Relaxed structures: amorphous SiO2/HfO2 with an oxide layer of 50% Ga and 50% Te

Each slab has the added oxide between SiO2 below and HfO2 above. Learned potentials melted, quenched and relaxed it. DFT then relaxed only its middle, for up to 12 steps.

A slab (Ga4Hf24O110Si24Te4), relaxed in r2SCAN:
166
Lattice="10.5 0 0 0 10.5 0 0 0 29" pbc="T T F"
O 6.755 5.609 5.22
O 3.919 6.022 5.211
O 9.316 6.219 5.228
O 10.026 8.776 5.227
O 8.464 3.611 5.395
O 1.366 6.71 5.393
O 8.96 0.891 5.609
Si 8.218 5.173 5.794
Si 10.4 7.28 5.795
O 2.693 2.35 5.907
Si 5.292 5.45 5.894
O 5.055 3.831 5.962
O 0.951 0.298 6.075
Si 9.948 10.167 6.077
Si 2.692 6.386 6.245
Si 8.991 2.382 6.314
O 4.995 1.237 6.602
Si 4.161 2.634 6.579
O 0.071 2.704 6.586
Si 1.38 1.749 6.673
O 3.12 7.67 7.139
O 5.299 9.043 7.213
O 2.547 5.173 7.338
O 5.401 6.365 7.261
O 8.339 5.241 7.413
O 10.437 7.407 7.426
O 9.418 9.768 7.575
Si 5.199 0.071 7.728
O 8.08 2.36 7.668
Si 4.609 7.704 7.796
O 3.86 3.095 8.101
O 1.715 1.569 8.236
O 6.625 0.3 8.436
Si 9.597 8.398 8.425
O 3.906 0.121 8.706
Si 3.162 4.442 8.666
O 8.208 7.57 8.694
Si 7.579 1.521 8.931
Si 8.342 5.941 8.854
Si 2.578 0.774 9.373
O 4.534 7.762 9.391
O 4.384 5.171 9.51
O 9.765 5.615 9.543
O 8.805 0.918 9.785
O 6.839 2.668 9.803
O 2.02 4.2 9.789
O 7.12 5.329 9.776
O 10.23 8.516 9.912
O 1.834 10.055 10.231
Si 4.219 6.527 10.392
Si 7.216 3.97 10.685
O 2.621 1.668 10.781
O 2.65 6.463 10.814
Si 2.026 5.006 11.214
Si 9.644 5.453 11.157
O 8.736 4.118 11.287
Si 9.052 0.627 11.36
Si 9.769 8.364 11.497
Si 1.647 0.545 11.558
O 0.097 0.977 11.738
O 9.081 6.88 11.709
O 5.062 6.965 11.731
O 8.684 9.579 11.683
O 0.557 5.16 11.826
O 6.413 3.692 12.078
O 8.053 1.556 12.181
Te 4.288 8.714 12.299
O 2.874 4.338 12.401
O 0.385 8.615 12.611
O 2.263 0.091 13.011
Si 7.258 2.663 13.038
O 2.926 7.81 13.136
O 5.25 9.257 13.771
O 8.384 3.549 13.874
Si 2.823 3.819 13.936
O 6.457 1.835 14.127
O 1.645 2.732 14.223
O 4.233 3.156 14.254
Hf 1.483 8.588 14.364
Ga 2.192 1.07 14.636
O 2.618 5.092 14.993
O 0.415 7.253 15.205
O 3.789 0.786 15.525
Te 8.855 2.841 15.574
O 3.125 8.391 15.627
O 1.127 10.394 15.616
Hf 5.27 2.219 15.668
Hf 4.746 9.433 15.822
O 6.246 8.017 15.863
O 9.911 4.279 15.964
Te 4.044 5.796 16.068
O 7.133 3.353 16.245
Ga 10.106 6.062 16.247
Te 7.992 8.59 16.198
O 6.323 0.393 16.387
O 8.435 6.821 16.547
O 4.69 4.074 16.675
O 3.003 6.066 17.599
O 9.912 9.232 17.729
Hf 0.91 0.083 17.773
O 10.245 1.725 17.762
O 4.781 9.377 17.922
O 5.053 2.051 17.966
O 0.259 5.998 17.969
O 7.37 8.876 18.044
Hf 6.383 3.889 18.159
O 5.598 5.872 18.162
O 2.014 8.902 18.267
Hf 6.372 0.42 18.445
O 8.067 4.792 18.538
Ga 1.431 7.231 18.64
O 7.489 2.221 18.664
Ga 6.556 7.278 18.814
O 2.595 0.701 18.98
Hf 9.302 1.925 19.502
O 2.829 3.917 19.452
Hf 3.926 5.576 19.523
Hf 3.651 9.162 19.524
Hf 3.765 2.202 19.566
Hf 9.48 5.583 19.55
Hf 9.095 9.019 19.569
O 7.951 0.153 19.75
O 8.102 7.191 19.756
O 0.01 0.221 19.932
O 2.78 7.188 19.913
O 5.061 0.353 20.041
O 10.212 3.746 20.038
O 5.347 3.877 19.979
O 0.076 7.447 20.034
O 5.22 7.59 20.029
O 4.056 2.092 21.674
O 9.307 2.097 21.671
O 4.06 5.593 21.674
O 9.31 5.598 21.673
O 4.062 9.098 21.677
O 9.313 9.09 21.674
O 1.331 2.091 21.867
O 6.581 2.093 21.871
O 1.335 5.593 21.869
O 6.585 5.594 21.868
O 1.34 9.092 21.868
O 6.587 9.091 21.87
Hf 0.22 0.34 22.154
Hf 5.468 0.341 22.159
Hf 0.217 3.843 22.155
Hf 5.467 3.843 22.158
Hf 0.219 7.343 22.158
Hf 5.471 7.342 22.158
Hf 2.802 2.091 23.256
Hf 8.052 2.093 23.256
Hf 2.803 5.59 23.258
Hf 8.054 5.593 23.257
Hf 2.806 9.091 23.259
Hf 8.056 9.091 23.258
O 4.097 0.343 23.632
O 9.346 0.344 23.622
O 4.094 3.842 23.626
O 9.344 3.845 23.624
O 4.097 7.34 23.627
O 9.348 7.342 23.63
O 1.655 0.34 23.683
O 6.906 0.341 23.684
O 1.653 3.84 23.684
O 6.904 3.844 23.685
O 1.656 7.342 23.688
O 6.907 7.342 23.687

A slab (Ga4Hf24O110Si24Te4), relaxed in r2SCAN:
166
Lattice="10.5 0 0 0 10.5 0 0 0 29" pbc="T T F"
O 9.346 1.275 5.137
O 10.116 6.56 5.122
O 10.09 9.16 5.053
O 9.196 4.045 5.269
O 2.081 8.043 5.362
Si 0.441 7.893 5.634
O 7.469 5.895 5.803
Si 9.2 10.285 5.829
Si 9.087 5.543 5.914
O 7.614 9.796 5.925
O 4.703 9.292 5.953
O 5.853 1.203 6.119
Si 9.341 2.633 6.058
O 4.55 5.86 6.11
Si 3.198 8.731 6.435
Si 6.062 10.117 6.464
O 5.995 3.833 6.58
Si 6.083 5.442 6.576
O 8.076 2.392 7.038
O 0.166 2.857 6.96
O 2.293 9.936 7.029
Si 6.465 2.39 7.062
O 10.027 10.475 7.234
Si 3.392 6.002 7.311
O 0.282 7.858 7.276
O 1.754 5.787 7.377
O 9.614 5.577 7.491
O 3.493 7.612 7.587
Si 1.002 10.329 7.929
O 6.267 6.156 8.019
Si 0.398 6.431 8.086
O 6.15 9.936 8.081
O 8.24 8.11 8.153
O 3.85 4.76 8.281
O 1.461 1.271 8.51
Si 0.568 2.601 8.502
O 6.029 2.026 8.58
Si 7.338 7.064 8.75
O 1.493 3.768 9.139
O 0.968 9.413 9.245
Si 6.248 0.569 9.272
O 9.721 2.387 9.395
Si 3.071 3.979 9.535
O 0.424 6.613 9.679
O 7.723 0.598 9.973
O 3.588 2.504 10.008
O 5.02 0.337 10.308
O 7.199 6.775 10.31
Si 9.05 1.397 10.492
Si 1.003 9.974 10.747
O 3.259 4.961 10.778
Si 3.754 1.168 10.926
O 10.224 0.428 11.035
O 2.406 0.246 11.06
Si 0.371 7.058 11.259
O 0.744 8.619 11.601
O 7.672 4.691 11.738
Si 7.822 6.291 11.711
O 8.618 2.297 11.757
O 9.372 6.732 11.797
O 1.481 6.258 12.088
Si 2.973 5.632 12.225
O 4.135 1.549 12.455
O 4.19 6.703 12.469
Si 7.805 3.358 12.575
O 6.908 6.93 12.831
O 6.368 2.756 12.973
O 2.872 4.561 13.415
Si 5.211 1.835 13.616
Si 5.43 6.812 13.551
O 8.709 3.693 13.838
O 9.376 9.934 14.321
O 5.474 5.428 14.393
O 5.675 0.566 14.459
O 5.383 8.133 14.467
O 0.332 7.433 14.745
Ga 4.03 4.423 14.8
O 4.478 2.606 14.904
Te 0.533 9.242 14.855
Te 9.678 2.563 14.978
O 3.105 7.095 15.33
O 8.239 1.583 15.55
Te 8.294 6.209 16.002
O 7.727 7.968 15.976
Ga 4.433 8.231 15.959
O 9.98 3.895 16.224
Te 1.694 6.262 16.201
O 3.539 9.893 16.222
Hf 8.33 10.027 16.172
Hf 4.912 0.927 16.32
O 2.992 4.637 16.331
O 10.232 9.234 16.61
O 6.843 5.315 16.752
O 6.475 10.266 16.904
O 1.9 7.618 17.625
O 4.881 2.681 17.734
O 9.093 6.043 17.798
O 4.848 8.097 17.825
O 8.893 0.553 17.93
O 1.348 2.778 18.079
O 8.294 3.242 18.24
O 1.361 5.281 18.169
O 4.575 0.201 18.276
O 4.724 5.244 18.323
O 1.309 10.383 18.31
Hf 3.056 4.027 18.381
Hf 10.154 4.028 18.391
Hf 6.445 4.099 18.353
O 8.274 8.667 18.403
Hf 3.054 9.378 18.402
Ga 6.495 9.301 18.611
Ga 10.032 9.573 18.601
Hf 1.331 1.434 19.649
Hf 8.358 1.602 19.602
Hf 1.389 6.72 19.642
Hf 4.828 6.753 19.616
Hf 8.433 6.968 19.609
O 10.319 7.977 19.634
Hf 4.846 1.517 19.718
O 3.152 2.63 19.845
O 3.114 7.912 19.843
O 6.5 2.659 19.854
O 10.124 2.663 19.903
O 6.797 5.396 19.907
O 6.484 7.857 19.86
O 6.652 0.136 19.972
O 3.02 5.338 20.097
O 10.082 5.414 20.051
O 3.062 0.099 20.15
O 10.049 0.175 20.16
O 1.355 1.273 21.749
O 1.35 6.521 21.746
O 4.866 6.518 21.748
O 8.355 6.523 21.749
O 4.867 1.268 21.754
O 8.367 1.272 21.751
O 1.356 3.997 21.94
O 4.859 3.992 21.938
O 8.356 3.996 21.942
O 1.361 9.247 21.936
O 4.864 9.245 21.941
O 8.362 9.246 21.946
Hf 3.107 5.111 22.227
Hf 6.608 5.115 22.232
Hf 10.105 5.115 22.23
Hf 3.112 10.364 22.233
Hf 6.615 10.363 22.235
Hf 10.112 10.367 22.233
Hf 1.357 2.53 23.331
Hf 4.86 2.53 23.333
Hf 8.359 2.53 23.333
Hf 1.358 7.781 23.326
Hf 4.861 7.777 23.33
Hf 8.361 7.778 23.334
O 3.109 1.239 23.7
O 6.615 1.24 23.704
O 10.112 1.239 23.707
O 3.108 6.488 23.692
O 6.61 6.488 23.706
O 10.105 6.489 23.702
O 3.108 3.679 23.758
O 6.605 3.681 23.762
O 10.107 3.682 23.76
O 3.109 8.928 23.758
O 6.609 8.93 23.763
O 10.114 8.931 23.76

A slab (Ga4Hf24O110Si24Te4), relaxed in r2SCAN:
166
Lattice="10.5 0 0 0 10.5 0 0 0 29" pbc="T T F"
O 8.869 8.301 5.152
O 10.175 5.834 5.273
O 0.759 0.532 5.409
O 6.502 7.397 5.399
O 6.655 10.052 5.402
O 6.299 2.237 5.538
O 0.396 3.266 5.455
O 8.28 4 5.553
O 0.887 8.255 5.714
Si 10.03 7.358 5.84
Si 7.415 8.677 5.796
Si 9.808 4.388 5.948
O 5.803 4.938 5.951
Si 6.811 3.659 6.145
Si 0.844 1.93 6.26
Si 6.358 0.833 6.383
Si 0.954 9.727 6.395
Si 6.037 6.415 6.594
O 2.39 1.992 6.823
O 4.859 0.7 7.099
O 2.43 9.941 7.063
O 4.779 7.23 7.236
O 7.738 0.859 7.282
O 9.678 7.114 7.403
O 7.6 8.695 7.439
O 10.159 9.803 7.417
Si 3.263 0.778 7.533
O 10.222 1.77 7.46
O 9.866 4.404 7.562
O 6.827 3.411 7.741
O 7.197 6.24 7.753
Si 9.21 0.554 7.929
Si 8.287 7.394 8.171
O 2.878 5.903 8.303
O 4.265 3.652 8.56
Si 3.914 7.117 8.579
Si 5.828 3.437 8.994
Si 10.445 4.096 9.022
O 3.183 0.981 9.131
O 1.566 3.85 9.064
Si 3.019 4.522 9.144
O 2.911 8.283 9.135
O 9.06 0.064 9.475
O 9.837 2.758 9.745
O 8.575 7.87 9.681
O 6.042 2.096 9.86
O 4.924 6.918 9.859
O 6.155 4.681 9.959
O 10.025 5.329 9.998
O 0.496 8.84 10.236
Si 9.405 9.157 10.277
Si 2.083 8.549 10.533
Si 2.876 0.92 10.717
O 3.575 4.85 10.67
Si 5.058 5.58 10.753
O 1.444 1.649 11.039
Si 10.456 2.302 11.18
O 2.721 9.897 11.183
Si 5.775 1.829 11.441
O 4.158 1.524 11.552
Si 9.758 5.103 11.599
O 2.294 7.417 11.651
O 8.826 9.43 11.769
O 6.773 0.627 11.865
O 8.187 4.784 11.856
O 9.394 1.443 12.021
O 0.098 3.72 11.972
O 5.68 5.693 12.243
Si 8.284 0.318 12.433
O 6.151 3.112 12.363
O 10.308 6.271 12.514
Si 6.807 4.571 12.685
Hf 1.615 6.653 13.38
O 8.19 0.277 14.034
Te 1.998 2.897 13.969
O 1.729 4.803 13.978
O 7.213 4.689 14.262
O 3.522 6.957 14.545
Te 4.53 8.843 14.456
O 3.616 3.174 14.827
Te 9.041 4.214 14.849
O 0.844 7.782 14.755
O 6.289 8.292 14.925
O 5.38 0.194 15.04
O 2.402 0.839 15.123
O 0.676 2.785 15.342
Hf 7.36 9.899 15.595
O 9.455 5.795 15.766
Hf 4.208 1.562 15.982
O 8.911 8.843 16.018
O 3.915 8.784 16.23
O 8.482 3.329 16.348
Hf 10.241 7.512 16.347
Ga 3.27 7.007 16.411
Ga 1.144 1.239 16.465
O 5.432 3.046 16.505
O 1.626 7.236 17.363
O 2.655 1.983 17.467
O 4.289 5.958 17.633
O 7.159 10.392 17.637
O 10.335 1.962 17.673
O 0.967 10.18 17.702
O 4.545 0.529 17.783
O 7.583 5.284 17.928
Hf 5.822 4.198 17.959
O 0.467 4.646 18.23
Hf 9.119 3.685 18.318
Te 2.397 3.886 18.299
Ga 5.582 9.555 18.388
O 9.545 7.336 18.502
Ga 2.15 9.053 18.55
O 7.125 2.815 18.709
O 3.955 8.643 18.677
O 4.311 3.296 19.056
O 6.234 7.928 19.116
Hf 7.656 1.029 19.428
Hf 0.382 1.059 19.39
Hf 3.807 1.379 19.424
Hf 0.579 6.389 19.42
Hf 7.691 6.587 19.394
Hf 4.16 6.823 19.507
O 1.903 2.643 19.683
O 9.291 2.377 19.822
O 2.479 5.286 19.813
O 2.27 0.052 19.894
O 5.792 5.468 19.887
O 2.009 7.744 19.858
O 9.282 10.355 19.897
O 5.754 0.243 19.952
O 9.253 5.235 19.984
O 0.522 1.177 21.572
O 4.025 1.173 21.571
O 7.53 1.176 21.576
O 0.525 6.428 21.584
O 4.027 6.423 21.581
O 7.533 6.425 21.58
O 0.529 3.901 21.78
O 4.025 3.897 21.77
O 7.53 3.899 21.775
O 0.529 9.148 21.772
O 4.03 9.146 21.766
O 7.534 9.148 21.769
Hf 2.278 5.015 22.067
Hf 5.778 5.014 22.061
Hf 9.28 5.017 22.068
Hf 2.28 10.263 22.051
Hf 5.781 10.264 22.055
Hf 9.281 10.267 22.058
Hf 0.527 2.425 23.162
Hf 4.026 2.425 23.157
Hf 7.528 2.428 23.162
Hf 0.53 7.681 23.167
Hf 4.031 7.679 23.162
Hf 7.532 7.679 23.162
O 2.275 1.132 23.523
O 5.777 1.132 23.528
O 9.277 1.135 23.532
O 2.28 6.386 23.538
O 5.783 6.384 23.532
O 9.279 6.387 23.542
O 2.279 3.574 23.595
O 5.774 3.574 23.585
O 9.277 3.576 23.594
O 2.283 8.829 23.585
O 5.781 8.826 23.583
O 9.281 8.831 23.59

A slab (Ga4Hf24O110Si24Te4), relaxed in r2SCAN:
166
Lattice="10.5 0 0 0 10.5 0 0 0 29" pbc="T T F"
O 4.819 0.511 5.111
O 2.461 5.691 5.275
O 5.513 8.206 5.263
O 2.208 0.648 5.439
O 7.657 6.452 5.416
O 1.726 8.403 5.378
O 7.354 10.024 5.379
O 10.147 10.12 5.351
O 3.628 3.132 5.465
O 5.112 5.533 5.452
O 10.402 6.494 5.645
Si 5.764 9.775 5.706
Si 3.611 1.467 5.788
Si 3.704 4.766 5.878
Si 6.106 6.777 5.855
Si 1.471 6.856 5.912
Si 1.202 9.896 5.858
Si 8.765 9.824 6.196
Si 8.962 6.721 6.387
O 8.879 8.307 6.792
O 5.441 9.821 7.313
O 8.666 0.412 7.385
O 3.866 1.414 7.388
O 8.414 3.063 7.533
O 3.632 4.993 7.498
O 1.766 6.825 7.521
O 6.324 6.992 7.46
O 1.096 9.805 7.462
O 8.94 5.704 7.666
Si 5.03 0.634 8.205
Si 7.987 1.631 8.182
O 6.371 1.542 8.255
Si 3.048 6.274 8.343
Si 8.961 4.293 8.463
O 4.09 7.516 8.541
O 0.756 1.478 8.768
O 0.04 3.918 8.824
Si 5.593 6.981 8.87
Si 1.123 10.418 8.935
O 5.485 5.401 9.206
O 4.918 0.206 9.733
O 8.459 1.618 9.732
Si 0.85 2.805 9.671
O 7.868 4.335 9.691
O 2.538 10.291 9.674
O 2.488 5.828 9.813
O 2.428 3.105 9.924
O 0.1 9.676 9.934
Si 6.32 4.468 10.209
O 6.278 7.616 10.197
O 5.334 3.174 10.392
Si 3.678 0.106 10.766
Si 3.755 3.055 10.905
O 10.491 2.588 11.062
Si 9.044 1.815 11.211
Si 2.541 5.613 11.422
O 3.686 1.556 11.532
Si 0.067 9.899 11.546
O 6.43 5.315 11.595
Si 6.511 6.939 11.682
O 9.27 0.353 11.838
O 3.618 4.428 11.768
O 4.018 9.437 11.793
O 2.954 7.023 12.057
O 1.413 0.021 12.161
O 8.091 2.693 12.2
O 1.151 5.168 12.166
O 7.946 7.324 12.24
O 10.241 8.488 12.233
Si 3.936 8.118 12.709
O 5.428 7.46 12.755
Si 9.011 8.049 13.18
O 1.998 2.749 13.289
Te 6.77 2.663 13.618
Te 0.656 3.956 13.633
Ga 1.517 0.971 13.749
O 9.734 6.841 14.071
O 8.408 9.194 14.126
O 3.473 8.452 14.185
O 10.329 1.432 14.267
O 7.235 4.167 14.491
O 7.605 1.473 14.838
Ga 9.39 0.032 14.943
O 2.595 0.514 15.091
O 1.594 4.74 15.11
O 0.431 9.309 15.107
Te 0.637 7.482 15.197
O 4.796 5.054 15.627
Te 6.24 6.216 15.806
Hf 3.712 9.65 15.78
O 5.104 0.376 16.232
O 5.176 7.716 16.207
Ga 8.092 2.104 16.521
Hf 3.058 4.723 16.641
O 9.995 7.202 16.638
O 9.136 3.56 16.744
O 9.197 0.561 16.77
O 3.33 3.169 17.63
O 3.297 8.904 17.667
O 6.565 6.15 17.758
O 6.754 1.904 17.868
O 1.368 5.512 17.92
Ga 5.295 0.627 18.012
O 1.075 2.197 18.03
O 3.849 5.934 18.041
Hf 10.429 3.905 18.178
O 6.036 9.384 18.308
Hf 4.885 7.652 18.355
O 0.667 9.249 18.362
Hf 10.348 0.652 18.492
Hf 10.378 7.262 18.587
O 9.355 5.453 19.025
O 3.713 0.651 19.111
O 9.376 2.541 19.229
O 8.653 7.817 19.329
Hf 2.636 2.43 19.493
Hf 2.404 9.351 19.524
O 8.753 0.226 19.605
Hf 7.51 5.863 19.606
Hf 7.533 2.177 19.733
Hf 2.645 5.635 19.739
Hf 7.387 9.329 19.759
O 3.612 7.695 19.91
O 1.261 0.578 20.112
O 1.149 4.039 20.061
O 3.699 4.026 20.085
O 6.775 4.053 20.059
O 1.145 7.412 20.123
O 6.256 7.452 20.111
O 6.294 0.604 20.221
O 2.312 2.286 21.791
O 7.565 2.286 21.809
O 2.308 5.784 21.791
O 7.56 5.79 21.808
O 2.314 9.299 21.792
O 7.569 9.296 21.809
O 5.039 2.288 22.001
O 10.283 2.286 21.995
O 5.035 5.79 21.995
O 10.28 5.785 21.992
O 5.04 9.291 22
O 10.286 9.288 21.997
Hf 0.9 0.538 22.277
Hf 6.154 0.539 22.294
Hf 0.896 4.036 22.275
Hf 6.15 4.039 22.291
Hf 0.895 7.537 22.273
Hf 6.15 7.539 22.292
Hf 3.56 2.288 23.382
Hf 8.817 2.284 23.392
Hf 3.558 5.787 23.379
Hf 8.814 5.784 23.391
Hf 3.562 9.291 23.38
Hf 8.819 9.286 23.392
O 2.265 4.039 23.748
O 2.266 7.54 23.743
O 2.269 0.543 23.753
O 4.709 0.538 23.814
O 7.523 0.538 23.771
O 9.966 0.535 23.812
O 4.705 4.041 23.809
O 7.519 4.037 23.765
O 9.962 4.035 23.81
O 4.705 7.538 23.811
O 7.52 7.539 23.765
O 9.962 7.532 23.807

A slab (Ga4Hf24O110Si24Te4), relaxed in r2SCAN:
166
Lattice="10.5 0 0 0 10.5 0 0 0 29" pbc="T T F"
O 3.032 5.545 5.109
O 1.016 7.548 5.144
O 3.666 2.724 5.186
O 10.329 9.98 5.334
O 8.821 7.913 5.41
O 6.169 8.656 5.534
O 4.324 0.111 5.57
O 1.853 0.997 5.717
O 9.912 2.078 5.83
O 6.963 6.157 5.774
Si 2.386 6.914 5.791
O 3.54 8.05 5.771
Si 10.304 8.427 5.812
Si 3.625 4.202 5.875
Si 3.38 1.358 6.037
Si 7.364 7.682 6.077
Si 4.714 9.126 6.115
Si 0.332 0.782 6.153
O 5.187 4.408 6.243
O 7.902 3.769 6.262
O 10.488 4.592 6.554
Si 6.7 4.818 6.62
Si 9.413 3.357 6.698
O 2.556 3.998 7.099
O 1.871 6.428 7.275
O 10.494 8.426 7.442
Si 1.29 4.928 7.51
O 3.558 1.579 7.644
O 7.48 7.823 7.677
O 4.841 9.188 7.716
O 0.295 0.471 7.756
O 7.125 0.079 8.104
O 6.757 5.049 8.231
O 9.469 2.91 8.258
Si 10.331 9.633 8.532
Si 7.464 9.072 8.723
O 4.761 6.574 8.797
O 4.723 3.605 8.858
Si 4.012 2.199 9.05
O 0.815 4.576 9.024
Si 4.87 8.209 9.069
Si 5.406 5.079 9.203
O 8.937 9.351 9.29
Te 7 1.52 9.403
Si 10.245 3.463 9.587
O 5.137 1.19 9.691
O 0.929 9.433 9.677
O 6.324 8.58 9.757
O 2.905 2.533 10.112
O 3.792 8.738 10.142
O 0.438 2.216 10.337
O 9.124 3.994 10.607
O 5.504 4.991 10.82
O 7.533 0.648 10.887
Si 1.823 2.023 11.177
Si 1.115 9.736 11.244
O 2.149 0.463 11.422
O 3.598 6.59 11.491
Si 3.398 8.17 11.631
O 1.833 8.456 11.921
O 10.265 10.171 11.958
Si 4.736 5.633 12.149
Si 9.402 4.3 12.213
O 0.368 4.928 12.307
O 1.919 2.785 12.557
O 8.304 5.369 12.623
O 7.456 9.032 12.698
O 4.295 8.816 12.815
Te 6.101 10.448 12.755
O 5.841 6.459 12.953
O 9.216 2.889 13.081
O 3.819 4.737 13.145
Ga 1.903 4.6 13.18
Ga 9.198 9.503 13.168
O 6.89 1.632 13.294
Hf 7.597 6.832 13.718
O 9.662 7.763 13.686
Si 8.319 1.95 14.043
O 8.803 0.382 14.387
O 1.841 6.248 14.371
O 5.858 10.023 14.629
Ga 4.447 8.652 14.701
O 2.07 3.796 14.929
Te 1.822 1.91 14.987
Te 0.635 7.604 15.085
O 7.947 5.595 15.3
O 4.458 6.976 15.313
O 7.276 7.988 15.384
O 3.103 9.706 15.377
O 8.024 2.616 15.497
O 5.198 4.073 15.522
Hf 3.618 5.247 15.561
O 0.077 2.021 15.664
Hf 7.829 9.812 16.135
O 10.284 6.403 16.193
O 9.506 8.868 16.191
Hf 6.941 4.243 16.271
O 2.66 1.896 16.638
Hf 8.415 7.044 16.968
Si 2.928 9.648 16.988
Hf 9.511 2.343 17.365
O 3.045 8.068 17.389
O 3.35 4.799 17.486
O 1.439 10.018 17.506
O 8.264 0.679 17.669
O 6.868 5.761 17.693
O 7.501 8.683 17.832
O 4.137 10.391 17.769
O 7.976 3.508 17.93
O 0.533 3.899 17.854
Hf 2.176 2.674 18.415
O 0.233 1.581 18.7
O 9.222 6.302 18.764
O 4.267 2.616 18.852
Si 2.872 7.682 18.953
O 1.5 6.868 19.071
Ga 7.809 9.955 19.203
Hf 4.203 4.856 19.333
Hf 0.457 5.259 19.349
O 4.161 6.821 19.348
Hf 7.787 4.945 19.402
Hf 0.831 10.311 19.392
Hf 4.417 0.723 19.512
O 2.423 1.129 19.722
O 6.088 10.054 19.844
O 2.327 4.178 19.907
O 2.579 9.042 19.873
O 9.494 9.524 19.858
O 9.453 4.027 20.031
O 6.001 4.247 19.966
O 0.73 0.07 21.594
O 4.237 0.071 21.589
O 7.74 0.066 21.598
O 0.726 5.317 21.594
O 4.236 5.316 21.59
O 7.732 5.316 21.594
O 0.73 2.792 21.783
O 4.233 2.795 21.783
O 7.731 2.788 21.783
O 0.735 8.045 21.786
O 4.239 8.047 21.774
O 7.74 8.041 21.785
Hf 2.481 3.913 22.076
Hf 5.984 3.913 22.077
Hf 9.48 3.911 22.076
Hf 2.487 9.164 22.072
Hf 5.991 9.164 22.072
Hf 9.487 9.165 22.083
Hf 0.733 1.328 23.175
Hf 4.235 1.329 23.172
Hf 7.733 1.328 23.179
Hf 0.731 6.579 23.175
Hf 4.234 6.582 23.167
Hf 7.733 6.576 23.176
O 2.489 0.04 23.54
O 5.985 0.041 23.542
O 2.482 5.292 23.54
O 5.985 5.291 23.546
O 9.482 5.287 23.546
O 9.488 0.039 23.555
O 2.482 2.481 23.603
O 5.982 2.482 23.607
O 9.481 2.48 23.604
O 2.488 7.731 23.597
O 5.982 7.732 23.598
O 9.484 7.729 23.611
